Relaxed structures: amorphous Ti61Zr31Ta8 oxide

A learned potential made each cell by melting and quenching, and DFT then relaxed it at 0 K.

A cell of the glass, with its volume free (O65Ta2Ti20Zr10), relaxed in r2SCAN+rVV10:
97
Lattice="10.3803 0 0 0 10.3803 0 0 0 10.3803" pbc="T T T"
O 3.495 3.103 0.269
O 7.474 0.84 0.434
O 6.243 8.917 0.504
Ti 7.244 2.643 1.078
O 1.12 2.683 1.135
O 9.783 5.381 1.172
Ti 0.903 6.638 1.435
Zr 8.107 8.423 1.378
Ti 5.721 0.047 1.498
O 2.138 5.309 1.494
Ti 5.644 5.617 1.545
O 9.05 2.825 1.65
O 0.341 0.352 1.786
O 7.337 6.649 1.841
Ta 2.837 3.527 1.909
O 9.954 8.161 2.077
O 4.735 6.977 2.278
O 6.182 1.724 2.362
O 6.952 4.216 2.366
O 2.114 8.05 2.352
O 4.483 4.419 2.513
O 4.662 9.629 2.76
O 7.29 9.708 2.77
O 3.645 2.056 2.986
Zr 8.676 5.407 2.964
Zr 10.35 2.216 3.18
Zr 0.834 9.393 3.333
O 0.291 6.088 3.373
Ta 3.673 7.917 3.498
O 1.483 3.655 3.574
Zr 5.511 3.047 3.85
O 1.474 0.927 3.909
O 9.097 3.769 4.146
Ti 6.24 9.651 4.276
O 2.99 6.316 4.406
Ti 1.444 5.295 4.515
O 8.18 6.721 4.473
O 9.341 1.099 4.57
O 5.493 7.984 4.555
O 2.763 9.317 4.551
Ti 3.189 1.058 4.674
O 10.043 8.854 4.922
O 5.797 4.885 4.987
O 5.082 0.524 5.052
O 4.017 3 5.208
O 6.86 2.25 5.304
Ti 6.298 6.535 5.509
O 7.306 9.835 5.712
Ti 8.68 2.873 5.797
O 0.345 6.206 5.851
Ti 9.301 7.37 5.992
O 0.073 2.805 6.209
Ti 9.542 10.352 6.183
O 1.969 4.585 6.279
O 2.663 1.112 6.373
Zr 4.054 4.62 6.481
O 4.855 6.664 6.615
Ti 6.35 0.882 6.687
O 7.617 6.763 6.778
O 8.07 4.037 7.047
O 8.44 1.29 7.13
O 0.621 0.262 7.191
O 9.191 8.816 7.284
Zr 1.44 2.5 7.579
Ti 1.206 5.895 7.621
O 1.436 8.046 7.602
O 4.698 0.177 7.73
O 3.405 3.21 7.83
Zr 2.602 9.812 7.838
O 6.111 2.306 7.901
O 5.484 4.851 8.046
O 9.797 6.611 8.012
O 2.981 5.905 8.135
O 7.031 10.259 8.429
Ti 6.98 3.919 8.523
O 0.768 4.356 8.666
Ti 4.605 6.61 8.672
Ti 7.984 6.813 8.662
O 6.266 7.642 8.704
O 3.92 8.412 8.807
Ti 0.107 8.388 8.948
O 2.462 1.174 9.056
Ti 5.553 9.353 9.148
Ti 8.422 0.954 9.158
O 0.078 1.929 9.215
Zr 4.427 2.125 9.181
O 8.317 2.855 9.611
O 7.795 5.302 9.557
O 1.567 9.467 9.694
O 9.658 10.113 9.771
O 8.721 7.924 9.889
O 0.877 7.079 10.084
O 5.985 3.265 10.271
Zr 10.092 3.747 10.344
O 4.926 5.924 10.333
O 4.747 0.413 10.369
Ti 0.889 0.67 10.378

A cell of the glass, with its volume free (O70Ta4Ti20Zr10), relaxed in r2SCAN+rVV10:
104
Lattice="10.7819 0 0 0 10.7819 0 0 0 10.7819" pbc="T T T"
O 6.012 0.188 0.08
O 9.536 3.996 0.333
Ti 1.302 6.729 0.274
O 4.442 8.851 0.377
Zr 9.064 10.438 0.38
Ti 4.343 6.45 0.465
Zr 9.023 6.444 0.617
O 0.785 2.365 0.693
O 9.229 8.425 0.749
O 4.269 4.676 0.78
O 8.226 1.516 1.043
Ti 1.94 0.997 1.239
O 7.367 5.22 1.282
O 3.56 1.769 1.409
O 0.052 10.753 1.365
Ti 0.638 4.041 1.614
O 0.088 5.974 1.555
O 2.776 7.125 1.596
Ti 6.425 0.692 1.657
Zr 8.153 3.432 1.771
O 6.065 2.606 1.922
O 7.714 10.036 1.961
O 5.305 7.076 2.053
Ta 3.756 8.776 2.111
Ta 4.264 3.392 2.227
O 2.318 9.954 2.181
O 5.115 10.293 2.536
O 2.23 3.801 2.596
O 8.095 7.164 2.607
O 10.021 3.43 2.739
O 10.596 8.527 2.931
Ti 8.674 8.821 3.046
Ti 0.43 10.322 3.14
Ta 6.533 6.024 3.172
O 1.427 1.259 3.267
O 5.17 4.735 3.271
O 7.96 4.634 3.716
O 9.548 10.746 3.777
O 4.167 8.555 3.995
O 4.01 2.567 4.067
O 6.615 1.015 4.168
O 0.024 5.875 4.186
Ti 5.533 10.003 4.346
Ti 2.134 2.546 4.375
Ti 9.714 4.284 4.437
O 7.273 9.355 4.395
Ti 0.104 7.641 4.702
O 0.756 3.666 4.848
O 6.243 6.853 4.834
O 9.149 8 4.921
O 0.986 9.515 4.886
O 2.481 6.32 5.081
O 8.991 2.697 5.25
Zr 8.451 0.719 5.341
O 4.532 0.361 5.423
Ti 5.571 2.07 5.449
O 5.901 3.923 5.727
Zr 3.956 7.481 5.776
O 1.826 1.422 5.879
Ti 1.25 5.24 5.859
O 5.451 8.985 6.114
Zr 7.45 8.096 6.218
O 2.709 3.871 6.253
O 9.754 4.878 6.253
O 0.39 7.075 6.424
Ti 1.223 10.438 6.448
O 2.862 8.997 6.491
O 10.221 0.274 6.57
O 7.077 1.862 6.556
Zr 7.922 3.8 6.822
O 7.94 10.125 6.796
O 4.475 2.235 7.009
O 7.788 6.04 6.997
Ti 4.341 10.275 7.134
Ti 4.78 4.264 7.204
O 4.554 6.074 7.182
Ti 2.632 2.325 7.444
O 9.217 8.181 7.636
O 2.68 0.366 7.817
O 1.081 5.295 7.826
Zr 9.864 6.281 7.922
O 6.553 7.988 8.084
O 0.66 9.575 8.125
Ti 9.299 9.964 8.052
O 5.633 10.695 8.233
O 6.303 4.341 8.273
O 9.087 3.522 8.399
O 1.269 2.812 8.636
Ti 6.655 6.206 8.642
O 3.62 3.737 8.7
O 3.924 8.999 8.74
Ti 2.22 4.767 9.139
Ta 2.199 9.6 9.28
O 9.877 0.689 9.457
O 8.247 6.189 9.5
O 8.049 9.735 9.487
Zr 5.874 9.272 9.628
Zr 10.315 2.621 9.683
O 10.65 6.601 9.836
O 2.892 6.39 9.876
O 5.696 6.867 10.103
O 2.27 0.304 10.367
O 1.433 8.523 10.569
O 1.408 4.66 10.76

A cell of the glass, with its volume free (O67Ta2Ti20Zr11), relaxed in r2SCAN+rVV10:
100
Lattice="10.5258 0 0 0 10.5258 0 0 0 10.5258" pbc="T T T"
O 3.638 4.575 0.045
O 3.219 7.626 0.086
O 2.517 10.176 0.136
Zr 1.252 1.507 0.181
O 5.213 1.243 0.294
Ti 4.118 2.692 0.499
O 7.793 0.006 0.815
O 5.829 3.657 0.981
O 10.148 0.712 1.053
Ti 3.832 6.175 1.111
O 0.987 8.453 1.104
O 9.109 6.993 1.2
Ti 6.015 10.147 1.349
O 8.214 2.61 1.37
O 1.814 5.628 1.415
O 2.722 2.069 1.577
O 5.537 6.224 1.749
Ti 0.369 6.847 1.723
Ti 2.877 9.116 1.756
O 6.485 8.546 1.906
Ti 7.416 6.931 2.066
Ti 8.744 1.075 2.305
O 7.534 5.123 2.337
O 4.246 10.254 2.32
O 3.793 4.794 2.626
O 3.343 7.514 2.605
Ta 5.784 4.364 2.823
O 1.786 10.139 2.799
O 6.837 0.669 3.009
O 4.844 2.556 3.116
Ti 1.986 4.754 3.242
O 0.071 5.401 3.214
O 0.356 7.764 3.414
Zr 3.04 1.212 3.457
O 9.657 2.187 3.557
O 9.159 10.133 3.645
O 8.087 7.38 3.703
O 1.91 3.038 3.839
O 7.012 3.35 4.035
Zr 0.407 9.575 4.337
Ti 6.114 1.742 4.36
Ti 9.673 6.532 4.4
O 5.634 5.503 4.476
Zr 4.229 7.197 4.474
O 5.65 8.516 4.476
O 2.501 5.701 4.657
O 1.429 0.853 4.803
Ti 0.274 2.35 4.886
Zr 7.458 9.154 4.942
O 2.912 8.832 5.041
O 4.304 1.204 5.102
O 8.535 5.399 5.417
O 9.446 8.337 5.495
O 7.121 0.615 5.661
Ti 6.835 4.589 5.739
O 0.428 3.954 5.827
O 0.283 6.389 5.975
O 5.943 2.873 6.125
O 10.057 1.397 6.385
O 0.816 9.457 6.435
O 3.756 6.935 6.5
Ti 4.074 2.268 6.657
Zr 2.122 5.434 6.737
O 7.179 8.264 6.692
O 3.694 4.034 6.801
Ti 2.973 8.631 6.813
Ti 9.65 4.728 6.931
O 8.261 3.553 7.042
O 2.373 1.705 7.067
O 6.079 5.436 7.069
Ti 10.293 7.866 7.099
Ti 0.938 0.641 7.273
Zr 7.148 1.721 7.461
O 1.597 7.453 7.723
O 4.591 9.215 7.663
O 5.131 1.333 7.886
O 9.191 6.451 7.867
O 0.658 4.705 8.162
O 2.348 9.851 8.281
O 7.499 10.339 8.295
Zr 6.276 8.299 8.432
Ti 4.893 5.084 8.482
O 2.969 5.524 8.605
O 10.121 8.696 8.909
O 0.221 0.785 9.003
O 5.978 3.613 9.022
Zr 4.126 0.142 9.236
O 8.159 2.008 9.321
O 5.469 6.56 9.266
O 3.111 2.044 9.61
Ti 9.07 6.75 9.723
Zr 1.584 8.436 9.659
Zr 8.879 10.39 9.698
Ti 1.61 4.924 9.845
O 7.867 8.098 9.771
O 8.346 5.045 9.997
O 0.47 6.489 10.1
O 5.443 9.42 10.142
Ta 7.447 3.447 10.4
O 0.855 3.439 10.498

A cell of the glass, with its volume free (O65Ta2Ti20Zr10), relaxed in r2SCAN+rVV10:
97
Lattice="10.4386 0 0 0 10.4386 0 0 0 10.4386" pbc="T T T"
Ti 10.313 5.861 0.129
O 7.962 2.259 0.188
O 0.144 1.921 0.403
O 3.198 3.138 0.534
O 1.084 4.516 0.468
O 6.189 3.772 0.842
O 0.874 7.467 0.829
Ti 7.745 6.894 0.984
O 5.614 7.327 0.989
O 2.904 8.838 1.226
Ti 3.993 0.159 1.484
Zr 1.379 2.745 1.732
Ti 4.521 3.531 1.739
Ti 8.869 9.883 1.661
O 5.207 1.653 1.838
Ti 7.105 2.323 1.835
O 9.437 6.101 1.9
O 7.829 8.469 1.883
O 2.452 0.863 2.151
O 4.239 5.298 2.175
Ti 1.439 8.407 2.282
O 0.025 9.583 2.379
O 8.057 0.815 2.588
Ti 5.246 6.667 2.595
O 5.184 9.713 2.573
O 6.978 5.927 2.7
O 8.304 3.267 2.886
O 3.251 3.142 3.188
O 0.854 4.247 3.16
O 1.591 6.814 3.273
O 5.878 3.349 3.438
O 0.556 1.667 3.54
Ti 10.201 5.964 3.673
O 4.285 7.727 3.771
Ti 7.213 4.65 4.05
O 1.96 9.117 4.079
Ti 1.887 0.464 4.216
Zr 9.128 1.955 4.308
O 3.706 0.539 4.441
O 9.685 7.534 4.422
Ta 5.232 9.48 4.441
Ti 2.235 4.256 4.454
O 6.849 8.598 4.525
Zr 4.654 2.309 4.708
O 8.951 4.989 4.726
O 3.661 5.345 4.971
Zr 2.673 7.28 5.03
O 8.897 0.204 5.231
O 6.048 0.755 5.187
O 6.24 5.443 5.278
O 1.149 5.605 5.349
O 2.547 2.793 5.521
O 7.668 2.932 5.562
Zr 8.573 8.731 5.584
O 10.133 2.916 5.933
O 4.261 8.691 6.003
O 1.475 0.352 6.076
O 5.106 2.992 6.512
Ti 8.793 4.175 6.711
O 1.557 7.84 6.665
Zr 4.949 5.057 6.871
Zr 6.898 1.661 7.092
Zr 1.247 2.296 7.112
O 9.562 5.776 7.122
O 7.24 8.582 7.151
Ti 0.944 5.978 7.268
O 2.923 5.512 7.439
O 9.694 8.833 7.426
Ti 0.911 9.519 7.453
O 5.088 0.469 7.602
O 7.085 4.543 7.645
O 5.455 6.753 7.84
Zr 5.306 8.82 7.83
O 0.924 4.105 8.002
O 8.014 0.417 8.207
O 0.287 0.921 8.25
O 8.643 2.853 8.217
O 2.901 2.503 8.391
Ti 4.437 1.607 8.869
O 6.099 2.38 8.912
Ti 8.186 8.985 8.868
O 4.746 4.629 9.03
O 1.67 9.221 9.021
O 1.078 6.454 9.099
Zr 2.564 4.5 9.323
O 4.045 8.158 9.259
Ti 9.391 1.427 9.507
Ta 7.267 3.98 9.543
O 6.57 8.899 9.522
Ti 5.016 6.458 9.69
O 6.796 5.841 10.021
O 8.867 7.422 10.042
O 4.118 0.4 10.125
O 8.972 4.699 10.066
Ti 2.354 7.858 10.056
O 9.091 10.133 10.279
O 3.262 6.162 10.365

A cell of the glass, with its volume free (O65Ta2Ti20Zr10), relaxed in r2SCAN+rVV10:
97
Lattice="10.4346 0 0 0 10.4346 0 0 0 10.4346" pbc="T T T"
O 3.438 0.838 0.039
O 9.005 5.613 0.134
Zr 2.163 2.609 0.228
Ti 4.521 4.773 0.282
O 4.487 8.912 0.379
O 8.734 0.778 0.571
O 0.134 3.245 0.597
Ti 6.834 2.269 0.766
Ti 2.717 9.708 0.772
O 2.664 4.54 0.883
O 9.196 8.262 1.031
Ti 7.819 9.627 1.054
O 6.166 0.568 1.237
O 5.64 3.52 1.258
O 6.918 7.658 1.338
Ti 5.15 7.501 1.524
Ti 9.229 4.214 1.626
Zr 1.881 6.205 1.581
O 1.092 9.774 1.6
O 5.025 5.711 1.934
O 2.994 7.867 2.133
O 2.543 2.271 2.216
O 8.034 2.732 2.208
O 7.751 5.34 2.415
O 10.262 5.916 2.382
Ti 8.482 7.067 2.528
O 3.577 10.328 2.474
O 7.795 9.684 2.838
Ti 5.995 4.444 3.24
O 5.388 8.271 3.226
O 10.092 3.636 3.302
Ti 0.496 9.648 3.315
O 2.151 5.303 3.401
Ta 3.73 1.567 3.483
O 5.133 2.746 3.544
Ti 3.666 8.791 3.645
O 10.002 8.118 3.748
O 10.249 0.766 3.775
Zr 8.797 2.106 4.026
Ti 0.65 4.974 4.188
O 7.749 7.385 4.203
O 1.958 9.312 4.39
O 7.321 3.798 4.458
O 5.218 5.383 4.485
Zr 6.805 9.288 4.65
O 4.821 10.385 4.583
O 7.629 0.752 5.047
O 3.475 7.447 4.968
O 2.988 1.712 5.176
O 9.353 5.362 5.517
O 1.25 3.894 5.647
O 0.972 6.503 5.566
Zr 9.415 7.483 5.663
O 8.978 2.695 5.971
Ti 2.02 8.028 6.033
Ti 7.772 4.397 6.104
O 5.526 8.426 6.124
Zr 4.802 6.354 6.264
O 8.059 8.781 6.389
O 0.344 8.878 6.456
Zr 4.376 0.16 6.596
O 6.834 5.844 6.59
Ti 2.156 2.628 6.75
Ti 7.77 1.508 6.884
O 2.671 9.609 6.95
O 1.033 1.339 6.954
O 6.668 3.014 7.13
O 4.235 4.51 7.066
O 6.378 0.262 7.154
Zr 0.325 4.976 7.23
O 3.871 1.902 7.542
O 2.897 7.051 7.463
O 8.861 4.474 7.922
O 10.24 6.775 7.891
Zr 6.698 8.578 7.942
Ti 5.02 3.338 8.14
Zr 0.933 10.114 8.109
O 1.496 3.691 8.223
O 8.94 1.277 8.271
O 5.29 7.12 8.283
O 4.7 9.545 8.459
O 7.881 7.034 8.934
Ti 3.734 7.843 8.971
O 9.851 9.177 9.055
Ti 7.788 5.12 9.25
O 5.936 4.743 9.343
O 5.961 1.833 9.504
O 2.217 9.051 9.486
O 3.839 3.372 9.645
O 0.881 1.214 9.666
Ta 9.734 7.426 9.693
O 6.911 9.549 9.753
Ti 9.571 1.895 9.892
Ti 5.293 0.201 9.995
O 8.155 3.319 10.225
O 3.863 6.567 10.38
O 0.941 6.797 10.357

A cell of the glass, with its volume free (O70Ta4Ti20Zr10), relaxed in r2SCAN+rVV10:
104
Lattice="10.6265 0 0 0 10.6265 0 0 0 10.6265" pbc="T T T"
O 3.064 1.264 0.032
Zr 3.502 3.363 0.247
O 10.263 4.62 0.153
O 2.071 6.73 0.303
Ta 6.657 0.472 0.42
Ti 6.814 3.824 0.497
O 3.309 8.812 0.53
Ti 1.454 8.544 0.675
O 0.127 1.579 0.817
O 10.24 9.554 1.029
O 7.702 9.529 1.156
O 3.842 5.419 1.309
O 5.578 7.191 1.306
O 8.31 2.725 1.355
O 1.853 3.893 1.405
O 8.652 6.591 1.501
Zr 10.506 3.44 1.842
O 4.372 2.744 1.91
Ti 2.027 5.768 1.964
O 1.726 10.178 2.038
O 6.422 4.681 2.096
Zr 7.248 7.839 2.175
O 6.356 0.978 2.259
Ti 0.034 0.19 2.415
O 1.421 7.703 2.463
O 0.268 5.414 2.59
Ti 5.074 5.677 2.819
Ti 7.839 2.057 3.045
O 0.774 1.761 3.28
Ti 4.684 1.783 3.365
O 3.735 0.331 3.51
O 8.792 0.592 3.48
O 9.255 3.357 3.571
O 3.018 5.668 3.595
Zr 10.375 7.201 3.579
O 8.585 8.156 3.721
O 6.108 7.058 3.764
O 3.772 8.21 3.775
O 0.013 9.616 3.802
Zr 2.258 9.489 3.904
O 6.451 2.472 4.177
O 5.079 4.737 4.433
O 3.366 2.753 4.514
O 1.25 3.975 4.723
Ti 1.617 1.993 4.935
O 9.836 5.816 5.023
Ti 5.076 8.183 4.963
O 6.605 9.52 5.009
Ti 3.089 4.635 5.147
Zr 8.715 9.712 5.091
Ti 10.019 3.899 5.184
O 0.829 7.801 5.157
O 1.828 0.161 5.526
Zr 6.176 3.673 5.812
O 10.568 2.257 5.943
O 8.242 3.792 6.041
O 4.3 9.642 5.991
O 5.228 1.73 6.235
O 4.473 7.032 6.267
O 2.106 5.785 6.393
O 10.034 10.388 6.444
O 8.749 7.913 6.57
O 7.731 0.533 6.669
O 4.386 4.253 6.727
Zr 0.022 6.625 6.706
Ta 5.824 10.484 6.717
O 2.221 2.65 6.842
O 6.796 5.664 7.038
O 10.528 4.515 7.171
Ti 3.105 6.985 7.473
Zr 1.131 9.958 7.47
Ti 3.859 1.958 7.568
O 6.485 8.891 7.634
O 1.387 7.921 7.665
Ti 0.628 2.922 7.795
Ti 8.305 4.154 7.915
Ta 7.396 7.287 7.911
Ti 9.051 0.636 7.988
O 6.572 3.465 7.962
O 2.741 0.47 8.103
O 9.152 2.594 8.325
O 9.12 6.071 8.314
O 5.028 0.433 8.366
O 0.326 1.077 8.388
Ti 5.241 4.881 8.401
O 9.835 9.577 8.646
O 3.741 8.434 8.718
O 3.463 5.764 8.796
O 4.097 3.073 8.883
O 5.77 6.648 9.005
O 1.503 2.993 9.441
Ti 3.647 10.064 9.596
O 8.102 0.261 9.666
O 7.967 7.754 9.768
O 1.578 9.895 9.794
O 7.826 4.76 9.913
Ti 1.326 1.211 10.113
O 5.268 4.548 10.298
O 10.484 7.617 10.294
Ti 9.086 9.206 10.256
Ta 9.31 6.126 10.375
O 6.181 2.2 10.482
Zr 4.189 7.033 10.463
O 5.287 10.025 10.598
